Relaxed structures from a DFT study of Mg on Si's site at the 90° Shockley partial in Si (Fd-3m)

They can include metastable forms and reference structures, such as a clean host or a free molecule. Learned potentials proposed many of the starting structures, and made any amorphous part.

The defect in the dipole's cell (MgSi575, charge -2), relaxed in r2SCAN:
576
Lattice="18.8602 -18.9094 0.0129 21.0645 18.9094 -0.0214 0 0 15.3992" pbc="T T T"
Si 19.639 -16.15 0.018
Si 21.827 -15.348 0.02
Si 15.069 -13.007 0.013
Si 21.739 -12.99 0.014
Si 17.288 -12.208 0.017
Si 23.924 -12.158 0.014
Si 10.547 -9.875 0.011
Si 17.262 -9.842 0.012
Si 23.903 -9.816 0.01
Si 19.487 -9.054 0.013
Si 19.522 -6.694 0.013
Si 26.135 -6.689 0
Si 8.26 -5.885 0.007
Si 15.071 -5.899 0.005
Si 21.748 -5.902 0.01
Si 28.346 -5.913 0.023
Si 28.393 -3.565 0.026
Si 15.17 -3.533 0.005
Si 21.858 -3.544 0.012
Si 3.68 -2.755 0.017
Si 17.445 -2.76 0.005
Si 24.091 -2.753 -0.001
Si 17.739 -0.411 0.013
Si 1.085 0.397 0.028
Si 19.977 0.394 -0.003
Si 20.261 2.744 0.006
Si 33.99 2.674 -0.008
Si 7.34 2.792 0.002
Si 13.743 2.894 0.017
Si 29.308 3.429 0.037
Si 22.511 3.539 0.004
Si 36.203 3.533 0.011
Si 15.953 3.601 0.007
Si 29.351 5.824 0.012
Si 16.017 5.936 0.008
Si 22.619 5.899 0.003
Si 31.607 6.632 -0.013
Si 18.227 6.708 0.002
Si 24.864 6.675 0.004
Si 24.893 9.042 0
Si 11.644 9.068 -0.011
Si 18.248 9.055 0.002
Si 13.856 9.816 0.028
Si 20.456 9.848 -0.004
Si 27.129 9.826 0.007
Si 20.421 12.204 -0.007
Si 27.103 12.202 -0.003
Si 16.022 12.941 -0.013
Si 22.63 12.996 -0.007
Si 22.537 15.355 -0.009
Si 18.111 16.126 -0.008
Si 30.613 -2.838 0.134
Si 3.349 -0.396 0.079
Si 7.631 0.429 0.071
Si 13.833 12.144 0.057
Si 13.346 0.612 0.263
Si 31.165 -0.617 0.761
Si 11.133 0.617 1.256
Si 33.379 -0.618 1.699
Si 11.721 -3.426 1.806
Si 10.577 2.869 1.761
Si 16.329 -16.148 1.938
Si 18.527 -15.347 1.946
Si 18.425 -12.99 1.938
Si 25.026 -12.957 1.924
Si 13.894 -12.26 1.933
Si 20.631 -12.198 1.938
Si 13.893 -9.868 1.927
Si 20.601 -9.842 1.934
Si 27.189 -9.815 1.908
Si 16.132 -9.066 1.938
Si 29.407 -9.089 1.927
Si 9.431 -9.044 1.937
Si 22.808 -9.04 1.936
Si 29.402 -6.769 1.932
Si 16.168 -6.69 1.941
Si 22.839 -6.689 1.934
Si 9.436 -6.639 1.927
Si 18.414 -5.91 1.939
Si 25.053 -5.905 1.927
Si 11.688 -5.825 1.867
Si 25.142 -3.553 1.93
Si 4.834 -3.531 1.945
Si 18.52 -3.547 1.943
Si 33.764 -2.911 1.933
Si 20.77 -2.755 1.935
Si 14.058 -2.703 1.909
Si 21.013 -0.4 1.936
Si 27.579 -0.423 1.904
Si 23.267 0.393 1.9
Si 37.736 0.404 1.921
Si 16.967 2.749 1.935
Si 23.608 2.741 1.928
Si 4.077 2.762 1.935
Si 32.727 3.371 1.912
Si 19.193 3.543 1.933
Si 25.902 3.5 1.927
Si 6.227 3.61 1.907
Si 12.711 3.731 1.922
Si 32.72 5.789 1.912
Si 19.298 5.898 1.927
Si 25.982 5.873 1.927
Si 12.735 6.038 1.931
Si 14.953 6.731 1.936
Si 21.522 6.696 1.926
Si 8.343 6.772 1.863
Si 28.265 9.031 1.933
Si 14.959 9.056 1.946
Si 21.556 9.056 1.924
Si 17.156 9.845 1.928
Si 23.78 9.846 1.922
Si 17.12 12.188 1.924
Si 23.755 12.212 1.92
Si 19.313 12.984 1.923
Si 25.978 13.013 1.92
Si 19.218 15.333 1.915
Si 21.401 16.143 1.916
Si 21.098 18.504 1.931
Si 31.6 -6.015 2.015
Si 27.359 -2.782 1.957
Si 7.059 -2.705 1.955
Si 14.527 -0.374 2.009
Si 4.481 0.415 2.001
Si 16.745 0.396 1.96
Si 30.376 2.638 2.011
Si 28.248 6.632 1.952
Si 31.581 -3.69 2.064
Si 6.794 -0.338 2.107
Si 29.778 0.338 2.343
Si 11.232 -0.342 3.463
Si 34.308 0.335 3.677
Si 9.468 3.686 3.697
Si 26.093 -9.064 3.841
Si 12.776 -9.035 3.843
Si 12.793 -6.635 3.823
Si 10.66 -2.649 3.753
Si 24.286 -0.402 3.839
Si 36.603 -0.416 3.792
Si 26.51 0.365 3.809
Si 33.991 2.698 3.812
Si 13.683 2.782 3.828
Si 36.213 3.528 3.831
Si 22.624 5.907 3.849
Si 9.451 6.011 3.766
Si 31.607 6.63 3.844
Si 24.87 6.69 3.845
Si 18.24 9.034 3.848
Si 24.907 9.065 3.845
Si 27.145 9.873 3.844
Si 20.417 12.191 3.847
Si 27.143 12.261 3.84
Si 22.623 12.985 3.845
Si 22.524 15.342 3.84
Si 18.118 16.141 3.838
Si 19.652 -16.146 3.871
Si 21.836 -15.341 3.873
Si 15.066 -13.015 3.854
Si 21.737 -12.991 3.864
Si 17.289 -12.216 3.86
Si 23.928 -12.191 3.859
Si 10.546 -9.875 3.857
Si 17.264 -9.851 3.858
Si 23.894 -9.848 3.857
Si 19.489 -9.061 3.859
Si 19.525 -6.701 3.859
Si 26.097 -6.736 3.852
Si 28.312 -6.033 3.856
Si 15.054 -5.873 3.864
Si 21.749 -5.904 3.859
Si 8.322 -5.802 3.86
Si 28.33 -3.725 3.865
Si 34.829 -3.622 3.88
Si 15.128 -3.496 3.871
Si 21.852 -3.549 3.857
Si 8.311 -3.388 3.853
Si 3.659 -2.765 3.864
Si 24.079 -2.758 3.854
Si 17.421 -2.747 3.87
Si 3.344 -0.404 3.875
Si 17.706 -0.395 3.93
Si 1.116 0.406 3.852
Si 13.428 0.425 3.902
Si 19.968 0.396 3.887
Si 20.264 2.747 3.859
Si 26.98 2.698 3.881
Si 7.295 2.894 3.859
Si 15.903 3.544 3.856
Si 22.514 3.543 3.85
Si 29.351 5.823 3.905
Si 15.997 5.892 3.856
Si 18.21 6.684 3.852
Si 11.644 6.775 3.853
Si 11.64 9.095 3.859
Si 13.861 9.811 3.875
Si 20.448 9.835 3.851
Si 13.846 12.134 3.903
Si 16.027 12.948 3.863
Si 30.47 -2.871 4.004
Si 29.323 3.421 3.96
Si 7.703 0.604 4.125
Si 29.89 -0.623 4.53
Si 9.907 0.608 5.125
Si 27.688 -0.61 5.562
Si 10.444 2.852 5.629
Si 11.71 -3.435 5.739
Si 33.442 -0.428 5.689
Si 37.715 0.396 5.716
Si 8.358 6.753 5.716
Si 21.115 18.511 5.749
Si 16.302 -16.156 5.785
Si 18.509 -15.357 5.793
Si 18.414 -12.998 5.79
Si 25.025 -12.942 5.798
Si 13.94 -12.21 5.779
Si 20.623 -12.207 5.79
Si 20.591 -9.851 5.788
Si 13.916 -9.834 5.768
Si 27.197 -9.823 5.762
Si 16.151 -9.05 5.781
Si 22.798 -9.057 5.782
Si 29.403 -9.06 5.795
Si 9.428 -9.045 5.782
Si 16.183 -6.683 5.779
Si 22.822 -6.711 5.785
Si 29.4 -6.737 5.804
Si 9.434 -6.645 5.782
Si 31.609 -6.003 5.833
Si 18.428 -5.907 5.783
Si 25.032 -5.939 5.78
Si 11.681 -5.832 5.761
Si 25.095 -3.603 5.786
Si 4.819 -3.55 5.781
Si 18.536 -3.549 5.783
Si 27.307 -2.897 5.779
Si 20.786 -2.752 5.786
Si 33.709 -2.796 5.774
Si 7.028 -2.708 5.771
Si 14.018 -2.697 5.82
Si 21.054 -0.401 5.795
Si 4.322 0.409 5.828
Si 23.29 0.403 5.782
Si 16.951 2.745 5.787
Si 4.081 2.774 5.786
Si 23.595 2.753 5.781
Si 19.184 3.537 5.781
Si 25.871 3.528 5.784
Si 32.859 3.501 5.771
Si 6.237 3.632 5.803
Si 12.657 3.585 5.756
Si 12.702 5.93 5.764
Si 19.294 5.897 5.779
Si 25.969 5.896 5.776
Si 32.783 5.877 5.764
Si 14.921 6.68 5.778
Si 21.522 6.689 5.776
Si 28.219 6.689 5.786
Si 14.945 9.015 5.787
Si 21.555 9.049 5.775
Si 28.251 9.067 5.772
Si 17.149 9.81 5.775
Si 23.78 9.836 5.773
Si 17.128 12.151 5.772
Si 23.75 12.201 5.769
Si 19.311 12.985 5.77
Si 25.972 12.996 5.769
Si 19.224 15.343 5.764
Si 21.41 16.147 5.767
Si 31.58 -3.679 5.879
Si 6.529 -0.373 5.887
Si 16.578 0.404 5.853
Si 30.633 2.678 5.865
Si 14.258 -0.335 5.95
Si 31.258 0.364 6.118
Si 9.815 -0.373 7.311
Si 10.409 -2.682 7.597
Si 24.442 -0.402 7.647
Si 26.761 0.329 7.579
Si 34.511 0.362 7.605
Si 9.464 3.677 7.589
Si 9.442 6 7.643
Si 19.639 -16.149 7.721
Si 21.828 -15.348 7.722
Si 15.07 -12.999 7.712
Si 21.739 -12.99 7.715
Si 17.291 -12.204 7.716
Si 23.924 -12.158 7.714
Si 10.549 -9.863 7.708
Si 17.264 -9.838 7.713
Si 23.903 -9.816 7.711
Si 12.786 -9.052 7.694
Si 19.49 -9.052 7.713
Si 26.109 -9.032 7.688
Si 12.816 -6.667 7.673
Si 19.525 -6.691 7.714
Si 26.134 -6.692 7.706
Si 8.259 -5.883 7.707
Si 15.072 -5.897 7.705
Si 21.753 -5.899 7.713
Si 28.347 -5.925 7.728
Si 28.395 -3.581 7.741
Si 34.816 -3.634 7.676
Si 8.186 -3.51 7.698
Si 15.17 -3.531 7.705
Si 21.863 -3.54 7.715
Si 3.68 -2.756 7.721
Si 17.445 -2.759 7.708
Si 24.099 -2.748 7.713
Si 17.736 -0.409 7.716
Si 36.724 -0.409 7.665
Si 1.083 0.397 7.739
Si 19.974 0.395 7.702
Si 20.257 2.745 7.707
Si 27.024 2.696 7.666
Si 34.012 2.703 7.705
Si 7.34 2.792 7.704
Si 13.742 2.894 7.719
Si 22.507 3.54 7.708
Si 29.324 3.482 7.699
Si 36.221 3.544 7.701
Si 15.952 3.602 7.709
Si 16.016 5.937 7.71
Si 22.617 5.899 7.704
Si 29.35 5.859 7.685
Si 31.607 6.648 7.685
Si 11.645 6.745 7.685
Si 18.226 6.709 7.705
Si 24.863 6.676 7.708
Si 24.893 9.044 7.702
Si 11.642 9.068 7.694
Si 18.248 9.055 7.706
Si 13.86 9.799 7.707
Si 20.456 9.85 7.699
Si 27.128 9.83 7.709
Si 13.842 12.121 7.727
Si 20.422 12.205 7.698
Si 27.102 12.205 7.699
Si 16.025 12.938 7.682
Si 22.631 12.996 7.696
Si 22.537 15.355 7.695
Si 18.11 16.134 7.683
Si 30.613 -2.86 7.843
Si 3.349 -0.397 7.787
Si 7.632 0.429 7.774
Si 13.344 0.612 7.966
Si 31.131 -0.596 8.285
Si 11.133 0.618 8.958
Si 33.31 -0.617 9.349
Si 11.721 -3.426 9.506
Si 10.577 2.869 9.462
Si 16.316 -16.148 9.644
Si 18.518 -15.347 9.646
Si 18.422 -12.989 9.639
Si 25.025 -12.958 9.625
Si 13.896 -12.252 9.634
Si 20.63 -12.197 9.638
Si 13.895 -9.861 9.627
Si 20.602 -9.84 9.635
Si 27.187 -9.817 9.61
Si 16.134 -9.062 9.639
Si 29.401 -9.083 9.631
Si 9.43 -9.043 9.637
Si 22.81 -9.036 9.637
Si 29.398 -6.763 9.647
Si 16.171 -6.686 9.642
Si 22.847 -6.684 9.636
Si 9.435 -6.638 9.626
Si 18.418 -5.908 9.64
Si 25.062 -5.894 9.632
Si 11.688 -5.825 9.568
Si 4.834 -3.534 9.649
Si 18.525 -3.544 9.644
Si 25.173 -3.539 9.638
Si 33.747 -2.906 9.612
Si 20.777 -2.752 9.637
Si 14.058 -2.703 9.609
Si 21.048 -0.4 9.62
Si 27.664 -0.396 9.606
Si 23.32 0.385 9.579
Si 37.692 0.398 9.627
Si 23.621 2.736 9.618
Si 30.368 2.697 9.648
Si 4.075 2.761 9.637
Si 16.967 2.752 9.637
Si 32.717 3.399 9.608
Si 19.193 3.543 9.635
Si 25.914 3.48 9.619
Si 6.226 3.609 9.607
Si 12.711 3.732 9.623
Si 32.721 5.807 9.608
Si 19.298 5.898 9.629
Si 25.99 5.859 9.619
Si 12.734 6.04 9.632
Si 28.253 6.625 9.648
Si 14.951 6.738 9.636
Si 21.522 6.695 9.628
Si 8.342 6.77 9.564
Si 28.266 9.024 9.631
Si 14.954 9.065 9.645
Si 21.556 9.055 9.626
Si 17.152 9.85 9.629
Si 23.781 9.845 9.624
Si 17.113 12.194 9.627
Si 23.755 12.211 9.623
Si 19.306 12.991 9.622
Si 25.979 13.009 9.624
Si 19.206 15.342 9.616
Si 21.393 16.144 9.617
Si 21.07 18.503 9.633
Si 31.615 -6.064 9.679
Si 31.601 -3.765 9.742
Si 27.394 -2.756 9.674
Si 7.058 -2.706 9.656
Si 14.527 -0.374 9.71
Si 4.481 0.415 9.704
Si 16.745 0.398 9.663
Si 6.794 -0.339 9.809
Si 29.865 0.415 9.897
Si 11.232 -0.342 11.164
Si 34.205 0.332 11.38
Si 9.468 3.687 11.397
Si 26.092 -9.059 11.541
Si 12.775 -9.035 11.545
Si 12.794 -6.635 11.523
Si 10.659 -2.65 11.454
Si 24.333 -0.397 11.527
Si 36.532 -0.416 11.497
Si 26.568 0.338 11.546
Si 1.099 0.403 11.55
Si 33.961 2.703 11.514
Si 13.684 2.783 11.528
Si 22.525 3.536 11.544
Si 36.192 3.523 11.537
Si 22.63 5.9 11.546
Si 9.451 6.011 11.466
Si 31.603 6.632 11.543
Si 24.878 6.68 11.541
Si 18.237 9.037 11.549
Si 24.911 9.056 11.543
Si 20.446 9.837 11.55
Si 27.151 9.858 11.548
Si 20.412 12.194 11.546
Si 27.146 12.25 11.543
Si 22.619 12.985 11.545
Si 22.518 15.343 11.541
Si 18.097 16.148 11.539
Si 19.642 -16.147 11.572
Si 21.828 -15.343 11.572
Si 15.059 -13.016 11.557
Si 21.734 -12.992 11.564
Si 17.283 -12.218 11.561
Si 23.925 -12.191 11.559
Si 10.545 -9.876 11.556
Si 17.264 -9.851 11.559
Si 23.894 -9.848 11.558
Si 19.489 -9.061 11.559
Si 19.528 -6.701 11.558
Si 26.106 -6.731 11.555
Si 28.307 -5.983 11.564
Si 15.055 -5.872 11.564
Si 21.752 -5.901 11.559
Si 8.323 -5.806 11.561
Si 28.399 -3.669 11.582
Si 34.804 -3.603 11.58
Si 15.13 -3.495 11.57
Si 21.867 -3.546 11.556
Si 8.311 -3.39 11.553
Si 30.568 -2.888 11.624
Si 3.654 -2.766 11.564
Si 24.096 -2.752 11.558
Si 17.424 -2.746 11.568
Si 3.332 -0.405 11.572
Si 17.721 -0.396 11.623
Si 13.429 0.425 11.602
Si 19.99 0.393 11.575
Si 20.273 2.745 11.555
Si 26.986 2.674 11.571
Si 7.295 2.894 11.558
Si 29.319 3.393 11.645
Si 15.902 3.551 11.558
Si 29.356 5.799 11.6
Si 15.994 5.902 11.559
Si 18.209 6.687 11.552
Si 11.642 6.779 11.553
Si 11.638 9.099 11.561
Si 13.858 9.819 11.578
Si 13.836 12.14 11.607
Si 16.013 12.962 11.561
Si 7.705 0.604 11.824
Mg 30.027 -0.473 12.286
Si 9.908 0.609 12.825
Si 10.445 2.853 13.329
Si 11.711 -3.437 13.438
Si 27.674 -0.534 13.411
Si 33.371 -0.421 13.43
Si 37.683 0.388 13.413
Si 8.357 6.754 13.416
Si 21.093 18.51 13.444
Si 16.285 -16.161 13.491
Si 18.495 -15.363 13.494
Si 18.409 -13.003 13.49
Si 25.024 -12.941 13.497
Si 13.943 -12.203 13.483
Si 20.618 -12.211 13.489
Si 20.589 -9.855 13.487
Si 13.92 -9.83 13.469
Si 27.197 -9.822 13.461
Si 9.429 -9.052 13.484
Si 22.795 -9.059 13.482
Si 16.153 -9.046 13.481
Si 29.4 -9.05 13.494
Si 9.434 -6.65 13.483
Si 16.185 -6.681 13.478
Si 22.823 -6.713 13.485
Si 29.399 -6.727 13.499
Si 18.429 -5.906 13.481
Si 25.03 -5.935 13.477
Si 11.681 -5.834 13.462
Si 4.818 -3.552 13.478
Si 25.127 -3.602 13.482
Si 18.539 -3.548 13.48
Si 20.789 -2.752 13.48
Si 27.319 -2.825 13.477
Si 33.686 -2.789 13.487
Si 7.028 -2.709 13.469
Si 14.019 -2.697 13.518
Si 21.066 -0.402 13.488
Si 4.32 0.409 13.521
Si 16.587 0.404 13.547
Si 23.304 0.398 13.469
Si 16.955 2.746 13.484
Si 23.602 2.748 13.478
Si 4.079 2.773 13.483
Si 19.19 3.536 13.476
Si 25.878 3.52 13.473
Si 32.847 3.51 13.477
Si 6.235 3.633 13.501
Si 12.658 3.586 13.455
Si 12.703 5.931 13.462
Si 19.296 5.896 13.476
Si 25.973 5.886 13.476
Si 32.791 5.883 13.457
Si 14.917 6.693 13.483
Si 21.525 6.686 13.472
Si 28.23 6.657 13.493
Si 14.938 9.031 13.497
Si 21.556 9.047 13.471
Si 28.258 9.043 13.479
Si 17.145 9.817 13.474
Si 23.782 9.833 13.469
Si 17.117 12.158 13.468
Si 23.75 12.198 13.466
Si 19.303 12.987 13.468
Si 25.972 12.993 13.466
Si 19.213 15.344 13.462
Si 21.4 16.147 13.465
Si 31.609 -6 13.555
Si 31.567 -3.686 13.553
Si 6.528 -0.374 13.583
Si 14.264 -0.335 13.647
Si 30.632 2.695 13.59
Si 31.369 0.552 14.181
Si 9.814 -0.373 15.009
Si 10.409 -2.682 15.295
Si 26.647 0.344 15.31
Si 34.526 0.348 15.297
Si 9.464 3.678 15.288
Si 9.442 6.001 15.342
Si 12.783 -9.057 15.394
Si 26.109 -9.03 15.386
Si 12.815 -6.671 15.373
Si 34.81 -3.632 15.376
Si 8.186 -3.511 15.396
Si 24.378 -0.399 15.387
Si 36.738 -0.421 15.385
Si 26.993 2.693 15.382
Si 11.646 6.745 15.382
